Relaxed surfaces of GaAs (P63mc)

Miller indices refer to the conventional cell with roughly a = 4.0 Å, c = 19.7 Å. A slab's termination, or an adsorbate's site, needn't be the most stable one. Unless it was free, the lattice is the bulk crystal's, which may come from another functional.

A (11-20) slab (36 As and 36 Ga atoms), relaxed in r2SCAN:
72
Lattice="6.933 0 0 0 19.6668 0 0 0 23.947" pbc="T T F"
As 2.178 5.805 6.727
As 4.449 9.031 6.725
As 4.755 15.639 6.727
As 2.484 18.865 6.725
As 6.891 2.44 6.798
As 0.042 12.273 6.798
Ga 2.039 3.498 7.401
Ga 4.295 6.727 7.429
Ga 4.894 13.332 7.401
Ga 2.638 16.56 7.429
Ga 0.421 0.177 7.465
Ga 6.512 10.011 7.465
Ga 5.843 3.196 8.89
Ga 1.171 6.507 8.877
Ga 3.476 9.774 8.872
Ga 1.09 13.029 8.89
Ga 5.762 16.34 8.877
Ga 3.457 19.608 8.872
As 3.516 2.41 8.979
As 5.799 5.661 8.994
As 1.147 8.963 8.995
As 3.417 12.243 8.979
As 1.134 15.494 8.994
As 5.786 18.796 8.995
As 2.305 5.694 10.93
As 4.598 8.955 10.929
As 4.628 15.527 10.93
As 2.335 18.788 10.929
As 0.022 2.416 10.956
Ga 2.338 3.238 10.996
Ga 4.625 6.497 11.008
Ga 6.915 9.777 11.02
As 6.911 12.249 10.956
Ga 4.595 13.071 10.996
Ga 2.308 16.33 11.008
Ga 0.018 19.61 11.02
Ga 1.159 6.497 12.939
Ga 3.449 9.777 12.926
Ga 5.774 16.33 12.939
Ga 3.484 19.61 12.926
As 3.488 2.416 12.99
Ga 5.805 3.238 12.951
As 5.771 5.694 13.017
As 1.131 8.955 13.018
As 3.445 12.249 12.99
Ga 1.128 13.071 12.951
As 1.162 15.527 13.017
As 5.802 18.788 13.018
As 0.05 2.41 14.968
As 2.332 5.661 14.953
As 4.613 8.963 14.952
As 6.883 12.243 14.968
As 4.601 15.494 14.953
As 2.32 18.796 14.952
Ga 2.376 3.196 15.057
Ga 4.637 6.507 15.07
Ga 0.01 9.774 15.075
Ga 4.557 13.029 15.057
Ga 2.296 16.34 15.07
Ga 6.923 19.608 15.075
Ga 3.888 0.177 16.482
Ga 5.506 3.498 16.546
Ga 0.828 6.727 16.518
Ga 3.045 10.011 16.482
Ga 1.427 13.332 16.546
Ga 6.105 16.56 16.518
As 3.424 2.44 17.149
As 3.509 12.273 17.149
As 5.644 5.805 17.22
As 0.982 9.031 17.222
As 1.289 15.639 17.22
As 5.951 18.865 17.222

A (10-10) slab (36 As and 36 Ga atoms), relaxed in r2SCAN:
72
Lattice="8.0056 0 0 0 19.6668 0 0 0 23.184" pbc="T T F"
As 4.035 9.088 6.643
As 7.989 9.088 6.643
As 4.755 15.614 6.849
As 7.27 15.614 6.849
Ga 0.778 6.988 7.428
Ga 3.242 6.988 7.428
Ga 4.171 13.381 7.5
Ga 7.854 13.381 7.5
As 2.01 2.451 7.831
As 6.012 2.495 7.874
Ga 2.01 9.798 7.899
Ga 6.012 9.507 7.999
As 2.01 12.346 8.047
As 6.012 12.025 8.227
Ga 2.01 0.24 8.621
Ga 6.012 0.281 8.641
Ga 0.033 3.125 9.134
Ga 3.986 3.125 9.134
Ga 4.136 16.228 9.197
Ga 7.889 16.228 9.197
As 0.021 5.611 9.286
As 3.999 5.611 9.286
As 4.02 18.721 9.301
As 8.004 18.721 9.301
Ga 6.012 6.473 10.341
As 2.01 8.944 10.31
As 2.01 15.513 10.274
As 6.012 8.909 10.381
Ga 2.01 6.45 10.525
Ga 6.012 13.009 10.531
Ga 2.01 13.05 10.456
As 6.012 15.467 10.55
As 0.031 2.382 11.52
As 3.989 2.382 11.52
Ga 0.027 9.741 11.494
Ga 3.993 9.741 11.494
As 0.031 12.215 11.642
As 3.989 12.215 11.642
Ga 0.027 19.574 11.668
Ga 3.993 19.574 11.668
Ga 6.012 3.176 12.631
As 6.012 5.633 12.612
Ga 2.01 16.283 12.637
Ga 2.01 3.217 12.706
Ga 6.012 16.306 12.82
As 6.012 18.743 12.781
As 2.01 5.68 12.888
As 2.01 18.778 12.851
As 4.02 8.887 13.861
As 8.004 8.887 13.861
As 0.021 15.444 13.876
As 3.999 15.444 13.876
Ga 4.136 6.395 13.965
Ga 7.889 6.395 13.965
Ga 0.033 12.958 14.028
Ga 3.986 12.958 14.028
Ga 2.01 10.073 14.54
Ga 6.012 10.115 14.521
As 6.012 2.192 14.935
As 2.01 2.512 15.115
Ga 6.012 19.341 15.163
As 2.01 12.284 15.331
As 6.012 12.328 15.287
Ga 2.01 19.631 15.263
Ga 4.171 3.548 15.662
Ga 7.854 3.548 15.662
Ga 0.778 16.821 15.734
Ga 3.242 16.821 15.734
As 4.755 5.78 16.313
As 7.27 5.78 16.313
As 4.035 18.921 16.519
As 7.989 18.921 16.519

A (21-30) slab (48 As and 48 Ga atoms), relaxed in r2SCAN:
96
Lattice="10.5904 0 0 0 19.6668 0 0 0 24.4218" pbc="T T F"
As 10.535 2.468 6.819
As 2.163 5.8 7.128
As 2.512 18.908 7.234
Ga 0.37 0.261 7.552
As 4.396 9.005 7.568
As 4.738 15.629 7.648
Ga 1.887 3.522 7.771
Ga 2.571 16.619 7.911
As 6.766 2.526 8.042
As 6.872 12.234 8.121
Ga 4.105 6.691 8.201
Ga 4.737 13.319 8.324
As 8.985 5.765 8.414
Ga 9.047 3.336 8.637
Ga 6.284 9.949 8.682
As 9.094 18.832 8.702
Ga 6.94 0.314 8.777
As 0.631 9.042 8.831
Ga 0.635 6.578 8.982
As 0.775 15.525 9.135
Ga 9.179 16.511 9.222
Ga 2.899 9.601 9.459
As 3.066 2.427 9.601
As 3.037 12.143 9.576
Ga 0.892 13.169 9.625
Ga 3.022 19.634 9.559
Ga 5.379 3.205 9.94
As 5.339 5.66 10.021
Ga 5.261 16.325 9.976
As 5.289 18.785 10.065
Ga 7.667 6.444 10.312
As 7.595 8.916 10.442
Ga 7.496 12.968 10.374
As 7.503 15.447 10.516
Ga 9.933 9.685 10.758
As 9.834 2.434 10.858
As 9.765 12.178 10.927
Ga 9.866 19.64 11.011
As 1.489 5.706 11.231
Ga 1.513 3.255 11.327
As 1.552 18.796 11.366
Ga 1.534 16.348 11.46
Ga 3.764 6.479 11.72
As 3.767 8.938 11.71
Ga 3.777 13.052 11.812
As 3.811 15.517 11.804
As 6.048 2.399 12.193
Ga 6.049 9.756 12.152
As 6.055 12.232 12.229
Ga 6.055 19.589 12.269
Ga 8.326 3.219 12.61
As 8.292 5.683 12.618
Ga 8.34 16.312 12.702
As 8.336 18.771 12.712
Ga 10.569 6.515 12.961
As 10.551 8.963 13.056
Ga 0 13.089 13.095
As 0.024 15.539 13.19
Ga 2.237 9.807 13.411
As 2.338 2.344 13.495
As 2.269 12.267 13.564
Ga 2.17 19.518 13.664
As 4.6 5.613 13.906
Ga 4.607 3.135 14.048
As 4.509 18.75 13.98
Ga 4.436 16.277 14.11
Ga 6.842 6.491 14.446
As 6.814 8.952 14.357
As 6.764 15.494 14.401
Ga 6.725 13.039 14.482
As 9.067 2.31 14.846
Ga 0.621 3.336 14.797
As 9.037 12.26 14.82
Ga 9.081 9.8 14.862
Ga 9.204 19.434 14.963
Ga 2.925 6.678 15.2
As 0.738 5.692 15.286
Ga 0.878 16.411 15.44
Ga 5.163 10.147 15.645
As 0.882 18.875 15.59
Ga 5.819 0.115 15.74
As 3.01 8.999 15.72
Ga 3.057 13.169 15.785
As 3.118 15.598 16.008
Ga 7.367 3.486 16.098
Ga 7.998 16.524 16.221
As 5.232 2.401 16.301
As 5.337 12.359 16.38
Ga 9.532 6.786 16.511
Ga 10.216 13.356 16.651
As 7.365 5.795 16.774
Ga 1.143 10.095 16.87
As 7.707 18.838 16.853
As 9.591 9.074 17.188
As 9.941 15.633 17.294
As 1.568 12.301 17.603

A (11-21) slab (36 As and 36 Ga atoms), relaxed in r2SCAN with the first 26 atoms held:
72
Lattice="6.933 0 0 3.4665 19.7684 0 0 0 25.8038" pbc="T T F"
As 4.622 15.084 10.869
Ga 9.244 15.898 10.952
As 9.244 18.337 11.2
Ga 6.933 19.158 11.284
As 3.467 1.843 11.534
Ga 5.778 2.66 11.617
As 5.778 5.099 11.865
Ga 1.156 5.913 11.948
As 8.089 8.352 12.196
Ga 3.467 9.172 12.279
As 3.467 11.626 12.529
Ga 8.089 12.443 12.612
As 8.089 14.882 12.86
Ga 5.778 15.696 12.943
As 5.778 18.135 13.192
Ga 3.467 18.955 13.275
As 6.933 1.64 13.525
Ga 2.311 2.457 13.608
As 2.311 4.896 13.856
Ga 4.622 5.71 13.939
As 4.622 8.149 14.187
Ga 6.933 8.97 14.271
As 6.933 11.423 14.52
Ga 4.622 12.24 14.603
As 4.622 14.679 14.852
Ga 9.244 15.493 14.934
As 9.528 18.801 7.022
As 3.458 2.251 7.384
As 5.651 5.657 7.661
Ga 3.098 16.512 7.769
Ga 7.433 19.698 7.797
As 7.93 8.866 7.995
Ga 5.519 3.29 8.074
Ga 7.78 6.494 8.432
As 3.574 12.06 8.352
As 8.021 15.34 8.745
Ga 3.083 9.736 8.793
Ga 5.506 16.149 8.842
Ga 8.399 12.962 9.021
As 5.801 18.564 9.203
Ga 3.473 19.407 9.248
Ga 2.395 2.825 9.543
As 6.99 2.073 9.55
As 2.351 5.274 9.871
Ga 4.664 6.11 9.893
As 4.648 8.551 10.208
Ga 6.977 9.375 10.226
As 6.889 11.833 10.525
Ga 4.546 12.637 10.557
As 9.234 17.941 15.197
Ga 6.871 18.679 15.353
As 3.492 1.4 15.511
Ga 5.809 2.212 15.655
As 5.796 4.671 15.833
Ga 1.169 5.512 15.998
As 8.052 7.969 16.212
Ga 3.468 8.715 16.313
As 3.333 11.148 16.408
Ga 8.031 12.145 16.614
Ga 3.851 18.875 16.838
As 8.395 14.53 17.064
Ga 5.205 15.548 17.051
Ga 2.034 2.376 17.177
Ga 4.307 5.597 17.495
As 5.917 17.819 17.47
As 6.86 1.303 17.678
Ga 6.443 8.985 17.777
Ga 4.679 12.28 18.031
As 2.181 4.605 18.071
As 4.428 7.826 18.406
As 3.56 14.424 18.545
As 6.817 11.241 18.583
